Relaxed structures: GdSi on GaP(110)

The contact is strained to fit the semiconductor's face, in one or more orientations, and the learned potential PET-MAD chose the terminations. DFT then relaxed each cell, with the semiconductor's middle held.

A periodic cell with two interfaces (Ga24Gd20P28Si16), relaxed in r2SCAN:
88
Lattice="3.8537 5.45 0 -3.8537 5.45 0 -0.0171 0.009 43.7899" pbc="T T T"
Ga -1.927 2.725 0
Ga 1.927 2.725 0
P 0 4.088 0
P 0 9.537 0
Ga -3.854 5.45 1.927
Ga 0 5.45 1.927
P -1.927 6.812 1.927
P 1.927 6.812 1.927
Ga -1.927 2.725 3.854
P 0 4.087 3.854
Ga -1.927 8.175 3.854
P 0 9.537 3.854
Ga -0.003 0.013 5.748
Ga -0.003 5.463 5.748
P -1.93 6.821 5.79
P 1.923 6.821 5.79
P -0.006 4.057 7.623
P -0.006 9.507 7.623
Ga -1.933 8.16 7.749
Ga 1.921 8.16 7.749
Ga -0.008 5.436 9.458
Ga -0.008 10.886 9.458
P -1.935 6.866 9.707
P 1.918 6.866 9.707
P -0.01 4.395 11.548
P -0.01 9.845 11.548
Gd -0.01 1.72 12.004
Gd -0.01 7.17 12.004
Gd -1.938 4.405 13.479
Gd 1.916 4.405 13.479
Si -1.938 7.05 14.485
Si 1.916 7.05 14.485
Si -0.011 2.959 15.12
Si -0.011 8.409 15.12
Gd -0.011 0.175 16.316
Gd -0.011 5.625 16.316
Gd -1.939 2.901 17.402
Gd 1.915 2.9 17.402
Si -1.939 5.706 18.595
Si 1.915 5.706 18.595
Si -0.012 4.294 19.155
Si -0.012 9.744 19.155
Gd -0.012 1.65 20.34
Gd -0.012 7.1 20.34
Gd -1.939 4.375 21.458
Gd 1.915 4.375 21.458
Si -1.939 7.02 22.646
Si 1.915 7.02 22.646
Si -0.012 2.985 23.206
Si -0.012 8.435 23.206
Gd -0.013 0.18 24.406
Gd -0.013 5.63 24.406
Gd -1.939 2.907 25.495
Gd 1.915 2.907 25.495
Si -1.939 5.694 26.704
Si 1.915 5.694 26.704
Si -0.011 4.334 27.343
Si -0.011 9.784 27.343
Gd -0.012 1.689 28.354
Gd -0.012 7.139 28.354
Gd -1.938 4.457 29.841
Gd 1.915 4.457 29.841
P -1.938 7.134 30.293
P 1.916 7.134 30.293
P -0.013 4.15 32.144
P -0.013 9.6 32.144
Ga -1.939 8.169 32.393
Ga 1.914 8.169 32.393
Ga -0.013 5.441 34.107
Ga -0.013 10.891 34.107
P -1.939 6.79 34.234
P 1.914 6.79 34.234
Ga -1.941 2.738 36.119
Ga 1.913 2.738 36.12
P -0.014 4.1 36.068
P -0.014 9.55 36.068
Ga -0.015 5.453 38.003
P -1.942 6.819 38.026
P 1.912 6.819 38.026
Ga -0.015 10.902 38.003
Ga 1.91 2.734 39.936
P -0.017 4.096 39.936
Ga 1.91 8.184 39.936
P -0.017 9.546 39.936
Ga -0.017 0.009 41.863
Ga -0.017 5.459 41.863
P -1.944 6.821 41.863
P 1.91 6.821 41.863
